Relaxed point defects in Zn2InAgTe4 (I-4)

Each is one defect in a periodic cell, named by the atoms that it adds and removes. Nearby atoms may have rearranged, and its site needn't be the most stable one. Unless it was free, the lattice is the bulk crystal's, which may come from another functional.

One Te vacancy (Ag6In6Te23Zn12, charge +2), relaxed in r2SCAN:
47
Lattice="3.153 -9.4589 -6.2699 3.153 9.4589 -6.2699 9.4589 -3.153 6.2699" pbc="T T T"
Zn 6.284 -3.145 -9.494
Ag 9.799 -0.299 -9.004
Zn 5.969 3.505 -9
Te 4.725 -4.616 -7.902
Te 7.82 -1.702 -7.871
Te 4.644 1.653 -7.842
In 6.866 -5.911 -6.724
Zn 3.217 -3.107 -6.275
Zn 9.501 -3.073 -6.29
In 12.598 -0.016 -6.253
In 6.326 0.041 -6.229
Zn 9.454 3.134 -6.215
In 6.308 6.29 -6.206
Te 14.226 -4.723 -4.681
Te 4.616 -1.57 -4.673
Te 10.897 -1.542 -4.663
Te 4.584 4.69 -4.683
Te 8.076 -4.628 -4.627
Te 7.981 1.632 -4.631
Ag 12.541 -3.139 -3.165
Zn 3.088 0.01 -3.23
Zn 9.504 -6.314 -3.147
Ag 6.288 -3.11 -3.139
Zn 9.444 0.032 -3.122
Ag 6.241 3.155 -3.064
Te 11.025 -11.145 -1.638
Te 7.901 -7.698 -1.561
Te 11.08 -4.871 -1.601
Te 4.789 -4.817 -1.558
Te 1.623 -1.511 -1.626
Te 7.894 -1.481 -1.603
Te 4.755 1.313 -1.608
Te 11.048 1.475 -1.61
Te 7.847 4.871 -1.607
Zn 12.236 5.848 -0.405
In 9.459 -3.198 -0.01
Zn 6.394 -0.049 0.019
Zn 12.549 -0.003 -0.004
In 9.398 3.116 -0.03
Te 11.235 -7.906 1.525
Te 7.785 -4.771 1.613
Te 4.857 -1.552 1.574
Te 11.108 -1.558 1.575
Te 7.76 1.541 1.608
Ag 9.514 -6.366 3.095
Zn 6.296 -3.174 3.082
Ag 9.466 -0.008 3.126

One Te vacancy (Ag6In6Te23Zn12, charge -2), loosely relaxed in r2SCAN:
47
Lattice="3.153 -9.4589 -6.2699 3.153 9.4589 -6.2699 9.4589 -3.153 6.2699" pbc="T T T"
Zn 6.169 -3.188 -9.34
Zn 5.96 3.504 -9.104
Te 7.921 -1.593 -7.999
Te 4.646 1.673 -7.861
Te 4.871 -4.769 -7.705
Zn 3.286 -3.198 -6.427
Zn 9.373 -3.153 -6.283
In 6.375 0.019 -6.289
In 6.243 6.304 -6.327
Zn 3.61 -9.038 -6.151
In 5.888 -7.449 -5.392
Te 7.9 -4.84 -4.919
Te 14.491 -4.628 -4.763
Te 4.653 -1.589 -4.751
Te 10.892 -1.577 -4.731
Te 4.595 4.71 -4.656
Te 7.993 1.642 -4.64
Ag 6.39 -9.375 -3.297
Zn 9.408 -6.176 -3.288
Ag 6.428 -3.202 -3.292
Ag 12.637 -3.208 -3.29
Ag 12.588 3.139 -3.151
Zn 3.254 -0.037 -3.128
Zn 9.481 -0.004 -3.148
Ag 6.257 3.169 -3.014
Te 7.852 -7.698 -1.671
Te 11.087 -4.867 -1.664
Te 1.558 -1.456 -1.664
Te 11.093 -11.168 -1.596
Te 4.786 -4.824 -1.642
Te 7.884 -1.491 -1.637
Te 11.034 1.466 -1.578
Te 7.899 4.898 -1.582
Te 4.624 1.485 -1.501
In 9.45 -9.461 -0.1
Zn 6.3 0.036 -0.116
Zn 6.306 -6.327 -0.022
In 9.525 -3.164 -0.045
Zn 12.557 0.006 0.053
In 9.489 3.226 0.095
Te 11.173 -7.824 1.506
Te 7.765 -4.734 1.538
Te 4.861 -1.585 1.498
Te 11.14 -1.579 1.637
Te 7.738 1.548 1.581
Zn 6.342 -3.113 3.132
Ag 9.476 0.111 3.214

One Te vacancy (Ag6In6Te23Zn12, charge +1, atomic moments summing to 0.6 μB), relaxed in r2SCAN:
47
Lattice="3.153 -9.4589 -6.2699 3.153 9.4589 -6.2699 9.4589 -3.153 6.2699" pbc="T T T"
Zn 6.19 -3.124 -9.465
Ag 9.805 -0.313 -8.968
Zn 5.965 3.523 -8.978
Te 4.657 -4.599 -7.923
Te 7.818 -1.713 -7.844
Te 4.658 1.661 -7.808
In 7.281 -5.562 -7.233
Zn 3.221 -3.13 -6.321
Zn 9.451 -3.12 -6.181
In 6.328 0.021 -6.204
In 12.597 -0.018 -6.248
Zn 9.464 3.114 -6.208
In 6.29 6.282 -6.2
Te 14.22 -4.673 -4.706
Te 4.609 -1.612 -4.697
Te 4.556 4.71 -4.66
Te 8.007 -4.683 -4.614
Te 10.883 -1.523 -4.645
Te 7.962 1.649 -4.609
Zn 9.499 -6.27 -3.185
Zn 3.146 -0.021 -3.224
Ag 12.662 3.064 -3.166
Zn 9.448 6.265 -3.167
Ag 6.292 -3.112 -3.132
Ag 12.538 -3.111 -3.14
Zn 9.419 0.04 -3.094
Ag 6.193 3.134 -2.993
Te 11.029 -11.126 -1.659
Te 7.92 -7.693 -1.568
Te 11.081 -4.873 -1.601
Te 1.616 -1.528 -1.64
Te 7.896 -1.501 -1.581
Te 4.73 1.203 -1.564
Te 11.04 1.469 -1.579
Te 7.85 4.875 -1.567
Te 4.798 -4.814 -1.541
Zn 12.242 5.866 -0.44
In 9.471 -3.21 -0.023
Zn 6.362 -0.085 0.009
Zn 12.541 -0.015 0.036
In 9.387 3.111 -0.004
Te 11.241 -7.911 1.529
Te 7.79 -4.781 1.62
Te 4.849 -1.584 1.601
Te 11.118 -1.597 1.597
Te 7.727 1.53 1.588
Ag 9.472 0.006 3.085

One Te vacancy (Ag6In6Te23Zn12, charge -1, atomic moments summing to 0.5 μB), relaxed in r2SCAN:
47
Lattice="3.153 -9.4589 -6.2699 3.153 9.4589 -6.2699 9.4589 -3.153 6.2699" pbc="T T T"
Zn 6.221 -3.209 -9.308
Zn 5.957 3.526 -9.053
Te 7.927 -1.587 -7.995
Te 4.65 1.675 -7.842
Te 4.886 -4.796 -7.691
Zn 3.295 -3.201 -6.428
Zn 3.406 -9.317 -6.273
Zn 9.335 -3.187 -6.287
In 6.37 0.013 -6.279
In 12.563 -0.015 -6.33
Zn 9.463 3.144 -6.269
In 6.287 6.332 -6.245
In 5.825 -7.335 -5.586
Te 7.875 -4.873 -4.892
Te 14.452 -4.655 -4.723
Te 4.655 -1.601 -4.746
Te 10.867 -1.604 -4.725
Te 4.601 4.722 -4.65
Te 8 1.634 -4.642
Ag 6.336 -9.296 -3.313
Zn 9.431 -6.175 -3.281
Ag 6.421 -3.205 -3.281
Ag 12.622 -3.179 -3.259
Zn 3.278 -0.009 -3.154
Zn 9.475 -0.004 -3.144
Ag 6.266 3.165 -3.044
Te 7.865 -7.686 -1.66
Te 11.097 -4.871 -1.652
Te 1.609 -1.482 -1.669
Te 11.099 -11.122 -1.592
Te 4.784 -4.789 -1.601
Te 7.896 -1.503 -1.637
Te 11.048 1.473 -1.592
Te 7.889 4.897 -1.592
Te 4.671 1.475 -1.52
Zn 6.341 0.033 -0.113
In 9.536 -3.161 -0.038
In 9.493 3.223 0.04
Zn 12.563 0.016 0.051
Te 11.185 -7.857 1.497
Te 7.77 -4.713 1.565
Te 11.151 -1.569 1.639
Te 4.875 -1.518 1.554
Te 7.771 1.575 1.564
Ag 9.457 -6.33 3.089
Zn 6.337 -3.106 3.155
Ag 9.501 0.133 3.181

One In vacancy (Ag6In5Te24Zn12, charge -3), relaxed in r2SCAN:
47
Lattice="3.153 -9.4589 -6.2699 3.153 9.4589 -6.2699 9.4589 -3.153 6.2699" pbc="T T T"
Zn 6.306 -0.014 -12.486
Zn 6.477 -3.111 -9.32
Ag 9.381 -0.103 -9.311
Zn 6.158 3.119 -9.304
Te 4.727 -4.593 -7.861
Te 7.754 -1.591 -7.698
Te 4.868 1.587 -7.705
Zn 9.387 -3.08 -6.397
Zn 3.25 3.079 -6.393
In 6.291 -6.322 -6.269
In 6.317 6.264 -6.262
Zn 3.232 -3.074 -6.171
In 12.576 0.005 -6.241
Zn 9.364 3.08 -6.166
Te 7.89 1.429 -4.866
Te 4.711 -1.441 -4.844
Te 7.998 -4.708 -4.689
Te 10.894 -1.614 -4.68
Te 4.609 4.685 -4.677
Te 4.593 -7.881 -4.631
Te 14.315 -4.724 -4.614
Zn 9.404 0.136 -3.254
Ag 6.191 -3.081 -3.224
Zn 3.206 -0.14 -3.234
Ag 6.425 3.064 -3.236
Zn 9.443 -6.292 -3.131
Ag 12.672 -3.021 -3.052
Ag 12.611 3.154 -3.123
Te 11.049 -11.155 -1.575
Te 7.851 -7.76 -1.596
Te 4.763 -4.848 -1.607
Te 11.066 -4.843 -1.605
Te 1.568 -1.453 -1.563
Te 7.879 -1.45 -1.648
Te 11.046 1.441 -1.593
Te 4.728 1.454 -1.634
Te 7.869 4.834 -1.61
Zn 6.307 -0.008 -0.052
In 9.482 -3.116 -0.022
In 9.502 3.176 -0.008
Te 11.157 -7.858 1.575
Te 7.772 -4.729 1.567
Te 11.177 -1.551 1.589
Te 4.848 -1.545 1.59
Te 7.761 1.573 1.573
Zn 6.311 -3.158 3.125
Ag 9.476 0.006 3.141

One interstitial Te atom (Ag6In6Te25Zn12, charge -2), loosely relaxed in r2SCAN:
49
Lattice="3.153 -9.4589 -6.2699 3.153 9.4589 -6.2699 9.4589 -3.153 6.2699" pbc="T T T"
Zn 6.459 -3.005 -9.323
Te 4.861 -4.573 -7.819
Te 8.061 -1.664 -7.733
Te 4.791 1.806 -7.724
Zn 3.231 -3.151 -6.295
Zn 9.61 -3.215 -6.256
In 6.377 0.017 -6.261
In 6.306 6.292 -6.266
In 6.358 -6.254 -6.176
Zn 9.357 3.141 -6.114
Te 11.027 -1.666 -4.675
Te 4.668 -1.594 -4.672
Te 4.515 4.8 -4.719
Te 4.699 -7.896 -4.638
Te 12.578 -6.544 -4.55
Te 8.159 -4.756 -4.636
Te 7.97 1.56 -4.531
Te 14.602 -4.417 -4.434
Te 10.421 -8.503 -4.035
Ag 6.374 -3.213 -3.163
Zn 9.593 -0.097 -3.156
Zn 3.167 0.005 -3.176
Ag 6.193 3.278 -3.172
Ag 6.437 -9.489 -3.127
Zn 3.206 -6.319 -3.123
Zn 9.405 -6.371 -2.98
Ag 12.695 -3.027 -2.957
Te 11.184 1.417 -1.774
Te 7.84 5.001 -1.763
Te 1.597 -1.486 -1.661
Te 4.781 -4.859 -1.575
Te 11.081 -4.853 -1.574
Te 7.942 -1.528 -1.625
Te 4.661 1.531 -1.643
Te 11.08 -11.277 -1.515
Te 7.766 -7.749 -1.387
In 8.455 2.24 -0.853
Zn 6.54 0.276 -0.204
In 9.516 -9.486 0.001
In 9.472 -3.217 0.014
Zn 0.137 -0.039 -0.013
Zn 12.525 0.095 -0.02
Te 4.87 -1.474 1.373
Te 11.252 -7.881 1.551
Te 7.716 -4.695 1.629
Te 11.164 -1.563 1.559
Ag 9.514 -6.283 3.002
Zn 6.234 -3.001 3.036
Ag 9.668 -0.164 3.38

One interstitial Te atom (Ag6In6Te25Zn12, charge -1, atomic moments summing to 0.6 μB), loosely relaxed in r2SCAN:
49
Lattice="3.153 -9.4589 -6.2699 3.153 9.4589 -6.2699 9.4589 -3.153 6.2699" pbc="T T T"
Te 5.406 -1.019 -10.49
Ag 9.492 -0.003 -9.352
Zn 6.522 -3.053 -9.267
Te 4.817 -4.6 -7.878
Te 8.083 -1.69 -7.659
Te 4.798 1.845 -7.699
Zn 3.213 -3.174 -6.31
In 6.348 0.003 -6.268
In 6.252 6.216 -6.272
In 6.381 -6.237 -6.238
Zn 9.6 -3.227 -6.158
In 12.661 -0.033 -6.242
Zn 9.419 3.119 -6.198
Te 4.728 -7.845 -4.67
Te 4.637 -1.61 -4.69
Te 4.513 4.733 -4.662
Te 8.107 -4.748 -4.608
Te 11.056 -1.687 -4.636
Te 8.023 1.544 -4.604
Te 12.848 -6.07 -4.549
Ag 6.336 -3.182 -3.153
Zn 9.551 -0.107 -3.192
Zn 3.151 -0.033 -3.184
Ag 6.233 3.116 -3.193
Zn 9.446 -6.421 -3.087
Zn 3.21 -6.315 -3.129
Ag 12.635 -3.009 -2.821
Te 11.177 1.345 -1.763
Te 7.708 4.99 -1.779
Te 11.064 -11.204 -1.573
Te 4.783 -4.859 -1.579
Te 11.031 -4.88 -1.561
Te 1.582 -1.504 -1.639
Te 7.901 -1.492 -1.619
Te 4.692 1.444 -1.631
Te 7.85 -7.783 -1.474
In 8.735 2.509 -0.723
Zn 6.15 -0.156 -0.133
Zn 0.149 0.048 -0.069
In 9.439 -3.207 0.021
Zn 12.519 0.051 0.038
Te 4.75 -1.613 1.542
Te 11.242 -7.889 1.562
Te 7.724 -4.749 1.626
Te 11.134 -1.586 1.589
Te 7.418 1.172 1.741
Ag 9.509 -6.317 3.036
Zn 6.286 -3.11 3.097
Ag 9.503 -0.04 3.188

One interstitial Ag atom (Ag7In6Te24Zn12, charge +1), relaxed in r2SCAN:
49
Lattice="3.153 -9.4589 -6.2699 3.153 9.4589 -6.2699 9.4589 -3.153 6.2699" pbc="T T T"
Zn 6.293 -3.151 -9.4
Ag 9.447 -0.013 -9.409
Te 4.704 -4.63 -7.889
Te 7.881 -1.693 -7.871
Te 4.716 1.693 -7.878
In 6.289 -6.312 -6.264
Zn 3.166 -3.191 -6.271
Zn 9.453 -3.125 -6.287
In 6.31 0.007 -6.276
Zn 3.196 3.149 -6.281
Zn 9.445 3.128 -6.258
In 6.318 6.285 -6.238
Te 4.608 -7.898 -4.666
Te 8.016 -4.713 -4.701
Te 14.323 -4.69 -4.672
Te 4.611 -1.596 -4.694
Te 10.926 -1.595 -4.69
Te 7.986 1.591 -4.662
Te 4.59 4.716 -4.665
Ag 6.222 -3.259 -3.216
Zn 9.468 -0.003 -3.184
Zn 3.158 -6.311 -3.133
Ag 12.615 -3.144 -3.145
Ag 6.301 3.17 -3.147
Zn 9.353 -6.222 -3.009
Zn 3.251 -0.115 -3.003
Te 7.839 -1.53 -1.65
Te 11.091 1.528 -1.652
Te 11.077 -11.13 -1.626
Te 7.838 -7.788 -1.57
Te 4.734 -4.872 -1.57
Te 11.089 -4.862 -1.6
Te 4.769 1.477 -1.589
Te 7.846 4.886 -1.626
Te 1.564 -1.47 -1.539
Zn 12.606 -12.578 -0.003
In 9.479 -9.466 -0.008
In 9.48 -3.239 0.013
Zn 6.28 -0.004 -0.005
In 9.447 3.258 -0.009
Ag 9.472 0.002 0.14
Te 11.169 -7.884 1.59
Te 7.728 -4.746 1.601
Te 11.261 -1.669 1.623
Te 4.857 -1.553 1.599
Te 7.676 1.672 1.612
Ag 9.557 -6.206 3.036
Ag 9.47 0.004 3.03
Zn 6.312 -3.122 3.143

One interstitial In atom (Ag6In7Te24Zn12, charge +3), loosely relaxed in r2SCAN:
49
Lattice="3.153 -9.4589 -6.2699 3.153 9.4589 -6.2699 9.4589 -3.153 6.2699" pbc="T T T"
Zn 6.278 -3.12 -9.365
Ag 9.435 -0.017 -9.396
Te 4.721 -4.63 -7.877
Te 7.871 -1.675 -7.854
Te 4.751 1.682 -7.901
Zn 9.446 -3.075 -6.28
In 6.308 0.008 -6.264
Zn 9.428 3.112 -6.261
Zn 3.392 3.169 -6.284
Zn 3.175 -9.35 -6.247
In 6.292 -6.289 -6.227
Zn 3.181 -3.239 -6.23
In 6.329 6.289 -6.223
Te 8.07 -4.712 -4.689
Te 4.594 -1.575 -4.673
Te 10.956 -1.594 -4.7
Te 7.955 1.612 -4.655
Te 4.639 -7.872 -4.636
Te 14.361 -4.616 -4.635
Te 4.595 4.762 -4.619
Ag 6.208 -3.289 -3.272
Zn 9.475 0.007 -3.295
Ag 6.314 3.208 -3.156
Zn 3.204 -6.294 -3.105
Ag 12.601 -3.124 -3.13
Zn 9.292 -6.185 -2.908
Zn 3.309 -0.19 -2.875
Te 7.807 4.968 -1.665
Te 11.101 -11.103 -1.631
Te 7.824 -7.806 -1.554
Te 11.158 -4.916 -1.616
Te 4.761 -4.842 -1.551
Te 7.916 -1.54 -1.571
Te 4.761 1.536 -1.609
Te 11.042 1.545 -1.586
Te 1.54 -1.467 -1.493
In 9.505 -9.444 -0.004
In 9.5 -3.461 0.044
Zn 6.144 0.018 -0.01
In 9.455 3.499 -0.022
In 9.497 0.006 0.189
Te 11.278 -1.7 1.547
Te 7.708 1.722 1.53
Te 11.18 -7.897 1.629
Te 4.85 -1.537 1.62
Te 7.68 -4.795 1.661
Ag 9.613 -6.168 3.008
Ag 9.501 0.013 3.04
Zn 6.331 -3.068 3.149

Te in place of one Ag atom (Ag5In6Te25Zn12, charge +3), loosely relaxed in r2SCAN:
48
Lattice="3.153 -9.4589 -6.2699 3.153 9.4589 -6.2699 9.4589 -3.153 6.2699" pbc="T T T"
Zn 6.207 -3.084 -9.278
Te 4.649 -4.629 -7.876
Te 7.907 -1.67 -7.884
Te 4.721 1.709 -7.882
Zn 3.162 -9.437 -6.277
In 6.21 -0.061 -6.321
In 6.223 -6.211 -6.201
Zn 9.346 -3.102 -6.214
Te 4.484 4.885 -4.759
Te 4.606 -7.903 -4.672
Te 8.005 -4.723 -4.658
Te 14.319 -4.695 -4.676
Te 4.607 -1.651 -4.684
Te 10.911 -1.593 -4.692
Te 8.15 1.441 -4.73
Zn 3.089 -0.061 -3.295
Zn 3.148 -6.302 -3.171
Ag 6.305 -9.42 -3.128
Zn 9.445 -6.305 -3.102
Ag 6.3 -3.177 -3.123
Ag 12.601 -3.147 -3.121
Te 6.312 3.149 -3.136
Zn 9.556 -0.096 -2.996
Te 11.009 -11.183 -1.572
Te 7.856 -7.765 -1.587
Te 4.745 -4.879 -1.606
Te 11.061 -4.859 -1.617
Te 7.866 -1.499 -1.603
Te 1.587 -1.415 -1.593
Te 11.103 1.475 -1.592
Te 4.626 1.34 -1.53
Te 7.978 4.951 -1.527
In 3.262 -3.088 -0.085
In 9.464 -9.427 0.011
Zn 12.566 -6.319 -0.009
Zn 6.373 -6.227 -0.046
In 9.479 -3.187 -0.024
Zn 6.424 -0.053 0.028
Zn 12.576 -0.092 -0.039
In 9.526 3.05 0.099
Te 11.15 -7.86 1.608
Te 7.793 -4.759 1.603
Te 4.844 -1.5 1.593
Te 11.117 -1.547 1.584
Te 7.737 1.559 1.624
Zn 6.382 -3.079 2.991
Ag 9.504 -6.282 3.147
Ag 9.411 -0.039 3.148

Te in place of one Ag atom (Ag5In6Te25Zn12, charge +1), loosely relaxed in r2SCAN:
48
Lattice="3.153 -9.4589 -6.2699 3.153 9.4589 -6.2699 9.4589 -3.153 6.2699" pbc="T T T"
Zn 6.334 -3.162 -9.481
Te 4.7 -4.568 -7.911
Te 7.861 -1.672 -7.894
Te 4.662 1.756 -7.883
In 6.184 -0.014 -6.361
In 6.219 6.309 -6.276
In 6.214 -6.212 -6.245
Zn 9.336 -3.057 -6.22
Te 8.196 1.407 -4.865
Te 4.589 -7.884 -4.677
Te 7.98 -4.704 -4.675
Te 14.344 -4.687 -4.665
Te 4.578 -1.599 -4.696
Te 10.96 -1.64 -4.675
Te 4.622 4.701 -4.669
Zn 3.046 -0.012 -3.274
Zn 3.133 -6.297 -3.155
Ag 6.291 -9.44 -3.135
Zn 9.451 -6.298 -3.145
Ag 12.645 -3.184 -3.117
Ag 6.277 -3.144 -3.138
Zn 9.534 -0.091 -3.092
Te 6.876 2.627 -2.591
Te 11.039 -11.123 -1.604
Te 7.851 -7.74 -1.616
Te 4.691 -4.81 -1.616
Te 11.034 -4.844 -1.613
Te 7.843 -1.459 -1.61
Te 1.531 -1.419 -1.625
Te 11.038 1.485 -1.63
Te 4.553 1.281 -1.442
Te 8.01 5.023 -1.433
Zn 6.339 -6.177 -0.096
Zn 12.597 -12.585 -0.022
In 9.44 -9.433 -0.007
Zn 12.582 -6.312 -0.033
In 9.46 -3.139 -0.028
Zn 12.602 0.101 -0.008
Zn 6.323 -0.086 0.07
In 9.515 3.116 0.075
Te 11.124 -1.499 1.54
Te 11.145 -7.855 1.579
Te 7.771 -4.733 1.58
Te 4.795 -1.588 1.608
Te 7.729 1.566 1.589
Zn 6.358 -3.091 3.05
Ag 9.467 -6.298 3.123
Ag 9.445 0.022 3.136

Te in place of one Ag atom (Ag5In6Te25Zn12, charge +2, atomic moments summing to 0.6 μB), loosely relaxed in r2SCAN:
48
Lattice="3.153 -9.4589 -6.2699 3.153 9.4589 -6.2699 9.4589 -3.153 6.2699" pbc="T T T"
Zn 6.295 -3.156 -9.351
Te 4.657 -4.597 -7.893
Te 7.889 -1.667 -7.883
Te 4.689 1.731 -7.885
In 6.189 -0.041 -6.347
In 6.197 -6.209 -6.217
Zn 9.343 -3.059 -6.197
Te 8.192 1.422 -4.844
Te 4.589 -7.895 -4.664
Te 7.985 -4.709 -4.674
Te 14.367 -4.71 -4.657
Te 4.583 -1.624 -4.695
Te 10.958 -1.621 -4.669
Te 4.573 4.751 -4.691
Zn 3.037 -0.064 -3.28
Zn 3.135 -6.296 -3.16
Ag 6.3 -9.427 -3.13
Zn 9.449 -6.301 -3.143
Ag 6.283 -3.155 -3.139
Ag 12.643 -3.189 -3.122
Zn 9.55 -0.083 -3.06
Te 6.652 2.845 -2.802
Te 11.05 -11.135 -1.587
Te 7.865 -7.754 -1.609
Te 4.718 -4.843 -1.616
Te 11.037 -4.849 -1.623
Te 7.838 -1.454 -1.622
Te 1.548 -1.449 -1.594
Te 11.066 1.484 -1.599
Te 4.525 1.304 -1.484
Te 8.014 5.039 -1.461
Zn 6.375 -6.188 -0.091
Zn 12.614 -12.588 -0.014
In 9.456 -9.433 0
Zn 12.557 -6.311 -0.023
In 9.451 -3.153 -0.046
In 3.177 -3.134 -0.027
Zn 6.332 -0.051 0.025
Zn 12.588 -0.014 -0.012
In 9.525 3.119 0.085
Te 11.141 -7.858 1.594
Te 7.785 -4.736 1.589
Te 4.824 -1.547 1.607
Te 11.108 -1.537 1.563
Te 7.726 1.573 1.574
Zn 6.392 -3.066 3.029
Ag 9.472 -6.296 3.132
Ag 9.42 0.009 3.114

Ag in place of one Te atom (Ag7In6Te23Zn12, charge -1), loosely relaxed in r2SCAN:
48
Lattice="3.153 -9.4589 -6.2699 3.153 9.4589 -6.2699 9.4589 -3.153 6.2699" pbc="T T T"
Zn 6.174 2.982 -9.519
Zn 6.226 -3.234 -9.372
Te 7.857 -1.624 -7.963
Te 4.637 1.66 -7.84
Te 4.86 -4.731 -7.705
Zn 9.536 -3.023 -6.382
Zn 3.274 -3.186 -6.312
In 6.295 0.012 -6.259
Zn 15.59 -3.07 -6.006
In 6.375 -6.5 -5.746
Te 14.185 -4.846 -4.655
Te 8.194 -4.51 -4.712
Te 10.973 -1.51 -4.744
Te 8.02 1.614 -4.706
Te 4.587 4.718 -4.7
Ag 4.547 -8.079 -4.552
Te 4.621 -1.579 -4.645
Zn 9.51 -6.195 -3.212
Ag 12.568 -3.16 -3.18
Zn 9.481 0.006 -3.169
Ag 6.299 3.169 -3.167
Ag 6.49 -9.549 -3.113
Ag 6.338 -3.184 -3.137
Zn 3.189 0.033 -3.076
Te 7.88 -7.676 -1.682
Te 4.676 -4.931 -1.74
Te 11.052 -11.147 -1.606
Te 11.105 -4.87 -1.566
Te 7.902 -1.457 -1.611
Te 4.762 1.521 -1.59
Te 11.049 1.478 -1.625
Te 7.888 4.871 -1.646
Te 1.498 -1.33 -1.517
In 9.495 -9.377 -0.076
Zn 6.266 -6.281 -0.077
In 3.075 -3.195 -0.128
Zn 6.283 0.013 -0.097
In 9.502 -3.15 -0.012
Zn 12.56 0.005 0.01
In 9.369 3.088 -0.006
Te 7.759 -4.75 1.541
Te 4.826 -1.615 1.46
Te 11.193 -7.845 1.572
Te 11.146 -1.553 1.624
Te 7.707 1.498 1.612
Zn 6.323 -3.129 3.09
Ag 9.503 -6.241 3.152
Ag 9.503 0.079 3.206

Ag in place of one Te atom (Ag7In6Te23Zn12, charge -3), relaxed in r2SCAN:
48
Lattice="3.153 -9.4589 -6.2699 3.153 9.4589 -6.2699 9.4589 -3.153 6.2699" pbc="T T T"
Zn 6.409 0.785 -11.612
Zn 5.943 2.651 -9.744
Zn 6.204 -3.232 -9.417
Ag 9.687 -0.472 -9.341
Te 7.798 -1.704 -7.858
Te 4.768 -4.689 -7.782
Te 4.515 1.63 -7.759
Zn 9.569 -3.032 -6.275
Zn 3.178 -3.267 -6.234
In 6.229 0.001 -6.218
In 6.281 -6.663 -6.116
Te 8.088 -4.624 -4.872
Te 11.029 -1.457 -4.765
Te 4.613 4.83 -4.76
Te 8.006 1.602 -4.693
Te 14.325 -4.677 -4.642
Te 4.541 -1.628 -4.613
Ag 5.156 -7.575 -3.858
Zn 9.369 -6.229 -3.283
Ag 6.306 -3.308 -3.174
Ag 12.491 -3.22 -3.162
Zn 9.498 -0.023 -3.174
Ag 6.317 3.303 -3.212
Zn 3.068 0.004 -3.046
Te 4.661 -5.232 -1.958
Te 7.577 -7.664 -1.91
Te 7.883 -1.521 -1.657
Te 4.884 1.433 -1.741
Te 11.01 -4.976 -1.587
Te 11.029 1.513 -1.596
Te 7.945 4.923 -1.62
Te 11.333 -11.293 -1.46
Te 1.288 -0.982 -1.379
In 3.114 -3.093 -0.554
In 9.504 -9.347 -0.43
Zn 6.204 -6.284 -0.112
Zn 6.309 -0.023 -0.053
In 9.474 -3.197 -0.032
Zn 12.555 0.084 0.086
In 9.458 3.209 0.06
Te 7.78 -4.84 1.529
Te 4.978 -1.731 1.459
Te 11.069 -7.887 1.612
Te 11.109 -1.557 1.58
Te 7.737 1.541 1.591
Zn 6.503 -3.124 3.159
Ag 9.441 0.031 3.186
Ag 9.605 -6.154 3.316

Ag in place of one Te atom (Ag7In6Te23Zn12, charge -2, atomic moments summing to 0.6 μB), loosely relaxed in r2SCAN:
48
Lattice="3.153 -9.4589 -6.2699 3.153 9.4589 -6.2699 9.4589 -3.153 6.2699" pbc="T T T"
Zn 6.283 0.793 -11.62
Zn 5.918 2.679 -9.755
Zn 6.204 -3.227 -9.414
Ag 9.694 -0.412 -9.347
Te 7.807 -1.687 -7.896
Te 4.785 -4.714 -7.787
Te 4.519 1.632 -7.776
Zn 3.204 -3.24 -6.291
Zn 9.555 -3.034 -6.323
In 6.244 0.013 -6.247
In 6.332 -6.587 -6.057
Te 8.121 -4.592 -4.826
Te 14.33 -4.699 -4.671
Te 4.578 -1.627 -4.654
Te 10.995 -1.487 -4.746
Te 8.013 1.606 -4.721
Te 4.596 4.761 -4.73
Ag 5.105 -7.593 -3.91
Zn 9.428 -6.235 -3.287
Ag 6.296 -3.285 -3.164
Ag 12.528 -3.231 -3.181
Zn 9.48 0.002 -3.172
Ag 6.33 3.244 -3.2
Zn 3.117 -0.031 -3.076
Te 4.616 -5.144 -1.918
Te 7.704 -7.698 -1.844
Te 7.89 -1.513 -1.666
Te 4.844 1.455 -1.714
Te 11.029 -4.946 -1.599
Te 11.041 1.502 -1.612
Te 7.923 4.907 -1.636
Te 11.179 -11.199 -1.46
Te 1.435 -1.142 -1.395
In 3.114 -3.177 -0.322
In 9.451 -9.339 -0.235
Zn 6.207 -6.276 -0.142
Zn 6.325 -0.003 -0.102
In 9.478 -3.187 -0.036
In 9.458 3.197 0.025
Zn 12.525 0.045 0.065
Te 4.968 -1.698 1.442
Te 7.773 -4.82 1.515
Te 11.09 -7.852 1.587
Te 11.107 -1.581 1.604
Te 7.755 1.533 1.566
Zn 6.46 -3.144 3.141
Ag 9.433 0.013 3.187
Ag 9.568 -6.149 3.28

Ag in place of one Zn atom (Ag7In6Te24Zn11, charge -1), relaxed in r2SCAN:
48
Lattice="3.153 -9.4589 -6.2699 3.153 9.4589 -6.2699 9.4589 -3.153 6.2699" pbc="T T T"
Zn 6.262 -3.184 -9.407
Te 7.899 -1.716 -7.889
Te 4.723 1.709 -7.875
Te 4.72 -4.643 -7.84
Zn 3.161 -3.175 -6.269
Ag 15.753 -3.154 -6.265
Zn 9.48 -3.137 -6.284
In 6.327 0.001 -6.301
Zn 3.155 3.152 -6.275
In 6.311 -6.314 -6.21
Te 8.036 -4.684 -4.678
Te 4.638 -1.591 -4.707
Te 10.924 -1.571 -4.686
Te 7.996 1.597 -4.674
Te 4.606 4.721 -4.689
Te 4.669 -7.857 -4.604
Te 14.239 -4.773 -4.603
Zn 3.165 -0.039 -3.15
Ag 12.601 3.116 -3.157
Ag 6.337 -9.449 -3.096
Zn 3.192 -6.296 -3.138
Zn 9.455 -6.301 -3.137
Ag 6.309 -3.156 -3.129
Ag 12.585 -3.148 -3.11
Zn 9.46 0 -3.143
Ag 6.293 3.164 -3.124
Te 10.992 -11.1 -1.677
Te 1.597 -1.512 -1.681
Te 7.869 -7.73 -1.57
Te 11.039 -4.856 -1.573
Te 4.758 -4.848 -1.58
Te 7.87 -1.454 -1.588
Te 4.724 1.461 -1.602
Te 11.032 1.453 -1.587
Te 7.874 4.853 -1.598
In 3.129 -3.14 -0.052
In 9.479 -9.459 -0.043
Zn 6.308 -6.29 0.013
In 9.45 -3.159 0.023
Zn 6.27 -0.004 -0.016
In 9.449 3.154 0.035
Te 11.162 -7.886 1.585
Te 7.74 -4.733 1.619
Te 4.808 -1.557 1.565
Te 11.165 -1.565 1.594
Te 7.719 1.555 1.577
Zn 6.271 -3.104 3.118
Ag 9.455 0.024 3.106
